Relaxed point defects in Ba3V4O13 (C2/c)

Each is one defect in a periodic cell, named by the atoms that it adds and removes. Nearby atoms may have rearranged, and its site needn't be the most stable one. Unless it was free, the lattice is the bulk crystal's, which may come from another functional.

Hf in place of one Ba atom (Ba17HfO78V24, atomic moments summing to 1.9 μB), loosely relaxed in r2SCAN:
120
Lattice="3.9701 0 -9.4421 -11.9928 0 -9.7776 7.9815 13.3176 0.1678" pbc="T T T"
O -6.311 1.08 -17.761
V -2.339 8.652 -17.768
Ba -4.301 2.906 -16.456
O -1.073 8.344 -16.521
O -6.4 4.484 -16.168
O -3.634 5.655 -15.977
O 0.444 12.422 -15.571
V 0.296 8.776 -15.445
O -1.932 3.222 -15.02
O -2.143 11.86 -14.878
O 0.831 7.351 -14.788
O -7.622 2.398 -14.503
V -3.434 6.201 -14.382
O -3.83 7.979 -14.405
V -0.539 11.725 -14.408
O -0.07 9.991 -14.176
O -4.33 1.781 -14.017
V 4.312 10.663 -14.046
O -1.833 5.937 -13.916
O 3.508 12.226 -13.521
O -4.458 5.373 -13.328
O 3.39 9.438 -13.314
V -4.34 9.093 -13.146
V -4.683 0.55 -12.985
O -0.391 12.582 -12.913
O -0.344 3.228 -12.758
Hf -8.195 1.455 -12.742
Ba 0.546 5.943 -12.451
O -6.312 0.729 -12.403
O -5.599 8.458 -12.281
O -8.382 3.336 -11.965
Ba -2.898 3.623 -12.001
O 2.427 3.942 -11.991
O -3 9.522 -12.027
Ba -3.115 12.374 -12.028
Ba 4.985 7.856 -11.811
O -0.385 8.444 -11.778
O -3.417 0.701 -11.696
O 7.254 12.938 -11.703
Ba -6.384 5.946 -11.469
Ba 1.561 10.381 -11.458
Ba 1.364 1.515 -11.299
O -5.42 3.33 -11.266
O -9.294 0.889 -11.01
O 2.292 7.613 -10.99
V -1.903 0.207 -10.855
V -1.641 9.116 -10.935
O -1.378 5.347 -10.55
O 6.498 9.642 -10.398
O -1.109 10.602 -10.379
O -1.26 1.608 -10.189
O 3.958 1.373 -10.092
O -4.019 5.966 -10.039
O 3.825 10.238 -9.996
V -10.428 1.665 -9.897
V -5.364 2.831 -9.665
V -2.429 6.249 -9.57
O -2.08 8.044 -9.616
O -5.783 9.761 -9.594
O -5.738 1.05 -9.503
O 5.781 12.292 -9.455
O 5.875 3.382 -9.407
V 2.575 7.14 -9.384
V 5.4 10.513 -9.446
O 2.343 5.349 -9.274
V 10.455 11.547 -9.344
O -3.906 11.91 -9.292
O -3.808 3.152 -9.087
O 4.203 7.449 -9.059
O 1.206 11.73 -9.069
O -6.721 7.18 -8.98
O 1.238 2.78 -8.801
O -6.461 3.788 -8.79
O 1.556 7.986 -8.321
O 9.415 12.417 -8.333
V 1.712 13.1 -8.261
V 1.772 4.2 -8.063
O -2.266 5.777 -7.951
Ba -1.481 11.737 -7.89
Ba -1.438 2.948 -7.766
O 5.533 10.034 -7.824
Ba 6.454 7.178 -7.625
O -7.553 0.317 -7.513
Ba 2.998 0.897 -7.294
O 0.474 4.877 -7.279
O 8.295 9.253 -7.26
Ba -4.907 5.384 -7.25
O 3.023 12.588 -7.144
O -2.384 0.415 -7.037
O 2.996 3.657 -6.879
O -2.431 9.351 -6.93
Ba 2.964 9.763 -6.918
Ba -0.461 7.389 -6.453
Ba 7.44 11.729 -6.481
O 0.436 1.114 -6.316
O 0.302 10.4 -6.284
V 4.313 13.115 -6.018
O -3.239 3.675 -5.825
O 4.565 7.864 -5.731
V 4.245 3.947 -5.569
O 4.808 11.695 -5.292
O 1.906 7.512 -5.133
O -4.182 0.998 -5.012
V -4.396 2.799 -4.962
O 0.081 3.367 -4.759
V 0.43 1.629 -4.715
V 3.487 7.094 -4.668
O 3.727 5.312 -4.521
O -0.805 6.025 -4.094
O 1.953 10.469 -4.142
O 1.968 1.324 -3.959
O 7.149 10.553 -4.002
O -0.723 0.76 -3.855
V -0.296 4.558 -3.464
O 3.689 7.699 -3.096
Ba 4.388 10.417 -2.855
O 1.106 4.931 -2.469
O 6.228 12.053 -1.502
V 2.479 4.416 -1.36
O 3.019 5.872 -0.706

Hf in place of one Ba atom (Ba17HfO78V24, charge +1, atomic moments summing to 0.9 μB), loosely relaxed in r2SCAN:
120
Lattice="3.9701 0 -9.4421 -11.9928 0 -9.7776 7.9815 13.3176 0.1678" pbc="T T T"
O -2.919 7.774 -18.502
O -6.795 1.113 -17.663
V -2.513 8.989 -17.444
Hf -8.416 1.175 -16.396
O -1.134 8.384 -16.446
Ba -4.523 3.014 -16.219
O -3.711 5.753 -15.948
V 0.337 8.762 -15.501
O 0.334 12.786 -15.364
O -7.271 2.514 -15.307
O 0.834 7.314 -14.851
O -2.177 3.049 -14.814
O -2.167 11.607 -14.669
V -0.577 2.754 -14.355
V -3.56 6.145 -14.297
O 0.144 10.039 -14.262
V -0.55 11.692 -14.292
O 4.019 12.321 -14.294
O -3.974 7.894 -14.078
O -4.897 1.619 -13.847
O -1.962 5.847 -13.848
O -4.611 5.193 -13.377
V -4.365 0.175 -13.204
O 3.421 9.691 -13.206
V -4.414 9.073 -12.867
Ba -7.456 1.598 -12.681
O -0.387 3.264 -12.75
O -0.423 12.227 -12.707
Ba 0.467 5.92 -12.483
O -2.997 0.606 -12.139
O 2.371 12.887 -12.123
Ba -3.029 3.494 -12.016
O -8.414 4.03 -11.954
O 2.399 3.99 -12.03
O -5.69 8.517 -11.963
Ba -3.048 12.277 -11.919
Ba 4.956 7.95 -11.837
O -0.434 8.406 -11.769
O -3.049 9.478 -11.791
O 7.564 12.838 -11.572
Ba 1.451 1.545 -11.402
O -5.688 3.239 -11.26
Ba -6.506 6.015 -11.343
Ba 1.513 10.375 -11.334
O 2.346 7.49 -11.075
V -1.728 0.166 -10.95
V -1.626 9.022 -10.796
O -9.321 0.712 -10.598
O -1.564 5.231 -10.584
O 6.428 9.721 -10.436
O -1.239 1.616 -10.299
O -1.042 10.451 -10.175
V -10.538 1.619 -9.893
O -4.176 6.008 -9.94
O 3.786 10.309 -9.845
O -5.77 1.013 -9.565
V -5.477 2.802 -9.637
V -2.539 6.142 -9.547
O -1.998 7.874 -9.516
O 5.718 12.389 -9.521
V 2.582 7.111 -9.434
V 5.391 10.606 -9.424
O -3.626 11.696 -9.285
O 0.938 2.977 -9.207
O -3.873 3.122 -9.247
O 2.429 5.325 -9.213
O 4.157 7.567 -9.04
O 1.123 11.766 -8.909
V 10.705 12.046 -8.904
O -6.514 3.719 -8.652
O 1.482 7.984 -8.487
O 9.772 10.596 -8.373
V 1.713 4.056 -8.224
V 1.635 13.18 -8.201
O 2.484 0.093 -8.005
Ba -1.566 2.94 -7.879
O -2.345 5.617 -7.945
O 5.614 10.158 -7.805
Ba -1.434 11.751 -7.757
O -7.657 0.519 -7.578
Ba 6.397 7.332 -7.57
O 2.96 3.107 -7.257
O 0.552 4.71 -7.233
Ba -5.008 5.448 -7.194
O -2.431 9.284 -7.066
Ba 2.975 9.745 -7.079
O -2.492 0.412 -6.999
O 5.459 4.782 -7.03
O 2.883 12.665 -7.013
Ba -0.471 7.275 -6.651
O 8.165 9.219 -6.692
O 0.217 1.299 -6.614
O 0.323 10.025 -6.385
V 4.182 4.156 -6.17
Ba 7.398 11.793 -6.212
O -3.496 3.619 -5.914
V 4.243 13.114 -5.936
O 4.449 7.924 -5.732
O 1.792 7.512 -5.155
O 4.8 11.701 -5.232
V 0.622 1.566 -5.029
O 3.496 5.248 -4.953
O -4.178 0.979 -4.873
O 2.343 1.251 -4.904
V 3.365 7.045 -4.762
V 0.488 10.556 -4.783
O 0.245 3.266 -4.582
O -0.815 5.904 -4.263
O 2.088 10.322 -4.302
O -0.284 0.476 -4.116
O 7.084 10.529 -3.755
V -0.286 4.543 -3.475
O 3.617 7.458 -3.13
Ba 4.374 10.361 -2.828
O 0.993 5.108 -2.336
V 2.33 4.608 -1.256
O 6.295 12.351 -1.054
O 0.096 1.363 -1.04
O 2.888 5.977 -0.491
O 1.887 3.357 -0.08

Hf in place of one Ba atom (Ba17HfO78V24, charge +2), relaxed in HSE06:
120
Lattice="3.9701 0 -9.4421 -11.9928 0 -9.7776 7.9815 13.3176 0.1678" pbc="T T T"
O -2.858 7.544 -18.438
O -7.295 1.234 -17.675
V -2.461 8.865 -17.541
O -1.088 8.394 -16.492
Ba -4.438 3.008 -16.176
O -3.726 5.733 -15.914
V 0.371 8.817 -15.551
O 0.126 12.924 -15.352
O -7.258 2.619 -15.15
O -2.153 3 -14.8
O 0.876 7.422 -14.839
O -2.218 11.65 -14.594
V -0.554 2.783 -14.365
O 0.161 10.148 -14.387
V -3.548 6.155 -14.286
V -0.603 11.75 -14.278
O 4.086 12.335 -14.24
O -3.978 7.899 -14.076
O -1.957 5.871 -13.865
O -4.884 1.592 -13.806
O -4.569 5.206 -13.356
V -4.345 0.166 -13.167
O 3.466 9.713 -13.183
V -4.412 9.086 -12.882
O -0.376 3.308 -12.778
O -0.439 12.242 -12.699
Ba -7.418 1.55 -12.557
Ba 0.449 5.975 -12.495
O -3.015 0.601 -12.065
O 2.391 12.857 -12.127
Ba -3.017 3.493 -12.001
O 2.382 4.024 -12.045
O -5.659 8.532 -11.966
O -8.441 3.984 -11.922
Ba -3.069 12.329 -11.943
Ba 4.96 7.934 -11.833
O -0.439 8.466 -11.83
O -3.037 9.54 -11.844
O 7.538 12.849 -11.575
Ba 1.39 1.573 -11.453
Ba -6.497 6.001 -11.361
Ba 1.546 10.377 -11.32
O -5.674 3.285 -11.223
O 2.325 7.519 -11.028
V -1.72 0.157 -10.916
V -1.623 9.05 -10.855
O -1.536 5.193 -10.559
O 6.432 9.702 -10.438
O -9.528 0.589 -10.322
O -1.213 1.583 -10.264
O -1.018 10.425 -10.175
O -4.133 5.937 -10.002
V -10.734 1.628 -9.847
O 3.821 10.313 -9.833
O -5.911 1.039 -9.632
V -5.475 2.797 -9.628
V -2.528 6.129 -9.584
O -2.018 7.862 -9.637
O 5.774 12.355 -9.501
V 2.603 7.122 -9.415
V 5.417 10.58 -9.424
O -3.668 11.623 -9.366
O -3.87 3.012 -9.234
O 0.988 2.952 -9.171
O 2.417 5.328 -9.194
O 4.185 7.518 -9.073
V 10.668 11.869 -9.021
O 1.183 11.782 -8.838
O 9.822 10.335 -8.698
O -6.466 3.701 -8.613
O 1.561 7.983 -8.423
V 1.668 4.101 -8.229
V 1.637 13.228 -8.195
O -2.36 5.653 -7.976
Ba -1.579 2.959 -7.886
O 5.633 10.126 -7.818
Ba -1.447 11.771 -7.84
O 10.29 13.08 -7.825
O -7.665 0.513 -7.573
Ba 6.407 7.304 -7.568
O 0.474 4.746 -7.311
Ba -5.015 5.485 -7.22
O 2.905 3.239 -7.138
O -2.414 9.292 -7.128
Ba 2.989 9.818 -7.071
O 2.982 12.882 -7.067
O -2.322 0.454 -6.928
O 5.416 4.696 -6.919
O 8.234 9.203 -6.823
Hf 3.082 1.074 -6.677
O 0.867 1.382 -6.607
Ba -0.472 7.31 -6.647
O 0.324 10.052 -6.359
Ba 7.408 11.708 -6.217
V 4.185 4.023 -6.079
V 4.339 13.2 -5.955
O -3.519 3.651 -5.942
O 4.399 7.878 -5.779
O 4.784 11.754 -5.288
O 1.792 7.433 -5.127
O 3.546 5.195 -4.984
O -4.052 1.032 -4.865
V 0.727 1.664 -4.943
V 3.365 7.017 -4.778
V 0.513 10.563 -4.769
O 2.377 1.387 -4.585
O 0.202 3.32 -4.614
O -0.283 0.545 -4.253
O 2.107 10.304 -4.327
O -0.805 5.938 -4.215
O 7.049 10.505 -3.787
V -0.303 4.573 -3.455
O 3.639 7.441 -3.174
Ba 4.369 10.38 -2.825
O 0.987 5.063 -2.315
O 0.049 1.459 -1.182
V 2.318 4.555 -1.229
O 6.294 12.345 -1.116
O 2.876 5.908 -0.475
O 1.877 3.309 -0.054

Hf in place of one Ba atom (Ba17HfO78V24, charge +1, atomic moments summing to 0.9 μB), loosely relaxed in HSE06:
120
Lattice="3.9701 0 -9.4421 -11.9928 0 -9.7776 7.9815 13.3176 0.1678" pbc="T T T"
O -2.9 7.808 -18.499
O -6.801 1.116 -17.689
V -2.505 8.999 -17.438
O -1.123 8.397 -16.453
Hf -8.417 1.182 -16.402
Ba -4.495 2.986 -16.22
O -3.705 5.756 -15.918
V 0.344 8.774 -15.508
O 0.31 12.782 -15.374
O -7.258 2.503 -15.311
O -2.167 3.034 -14.813
O 0.835 7.349 -14.841
O -2.168 11.603 -14.65
V -0.578 2.755 -14.372
V -3.547 6.149 -14.283
O 0.144 10.065 -14.298
V -0.564 11.705 -14.298
O 4.009 12.311 -14.264
O -3.975 7.888 -14.043
O -1.961 5.857 -13.85
O -4.878 1.598 -13.842
O -4.58 5.201 -13.362
V -4.366 0.169 -13.191
O 3.446 9.703 -13.185
V -4.411 9.08 -12.859
O -0.384 3.263 -12.781
Ba -7.452 1.609 -12.702
O -0.431 12.239 -12.73
Ba 0.458 5.928 -12.483
O -2.995 0.59 -12.137
O 2.374 12.906 -12.118
Ba -3.026 3.48 -12.022
O -8.419 4.036 -11.954
O 2.404 3.997 -12.04
O -5.68 8.544 -11.961
Ba -3.049 12.278 -11.905
Ba 4.951 7.944 -11.83
O -0.432 8.427 -11.775
O -3.041 9.482 -11.796
O 7.566 12.855 -11.575
Ba 1.446 1.552 -11.404
Ba -6.502 6.032 -11.348
Ba 1.524 10.397 -11.338
O -5.69 3.233 -11.241
V -1.72 0.164 -10.958
O 2.334 7.475 -11.044
V -1.618 9.024 -10.811
O -9.356 0.722 -10.624
O -1.598 5.237 -10.604
O 6.405 9.729 -10.451
O -1.247 1.595 -10.299
O -1.041 10.432 -10.178
V -10.552 1.623 -9.907
O -4.175 6.02 -9.939
O 3.791 10.321 -9.841
V -5.471 2.8 -9.632
V -2.55 6.143 -9.564
O -1.993 7.864 -9.557
O -5.777 1.021 -9.532
O 5.734 12.377 -9.55
V 2.586 7.095 -9.421
V 5.387 10.604 -9.437
O -3.877 3.105 -9.256
O -3.655 11.678 -9.288
O 0.933 2.973 -9.209
O 2.421 5.314 -9.182
O 4.151 7.539 -9.045
O 1.126 11.785 -8.907
V 10.697 12.043 -8.889
O -6.485 3.709 -8.643
O 1.51 7.954 -8.46
O 9.761 10.615 -8.34
V 1.698 4.04 -8.231
V 1.633 13.177 -8.192
O 2.48 0.081 -8.001
O -2.347 5.62 -7.976
Ba -1.584 2.927 -7.887
O 5.616 10.163 -7.831
Ba -1.447 11.748 -7.762
O -7.653 0.496 -7.576
Ba 6.402 7.318 -7.569
O 2.958 3.138 -7.257
O 0.542 4.682 -7.255
Ba -5.009 5.45 -7.198
O -2.435 9.269 -7.071
Ba 2.974 9.747 -7.078
O -2.498 0.391 -7.006
O 5.494 4.758 -6.998
O 2.884 12.672 -7.011
O 8.183 9.203 -6.696
O 0.187 1.31 -6.58
Ba -0.467 7.261 -6.649
O 0.323 10.026 -6.359
V 4.208 4.158 -6.155
Ba 7.395 11.773 -6.201
O -3.519 3.61 -5.938
V 4.247 13.114 -5.946
O 4.424 7.903 -5.748
O 4.795 11.721 -5.235
O 1.794 7.503 -5.142
V 0.618 1.578 -5.02
O 3.496 5.258 -4.961
O -4.165 0.988 -4.905
O 2.332 1.272 -4.924
V 3.357 7.046 -4.765
V 0.492 10.555 -4.772
O 0.248 3.265 -4.557
O -0.808 5.879 -4.263
O 2.083 10.34 -4.307
O -0.26 0.504 -4.092
O 7.092 10.517 -3.75
V -0.285 4.54 -3.467
O 3.619 7.468 -3.15
Ba 4.36 10.375 -2.827
O 0.993 5.098 -2.332
V 2.336 4.602 -1.262
O 0.084 1.388 -1.035
O 6.281 12.363 -1.015
O 2.891 5.952 -0.494
O 1.893 3.351 -0.103
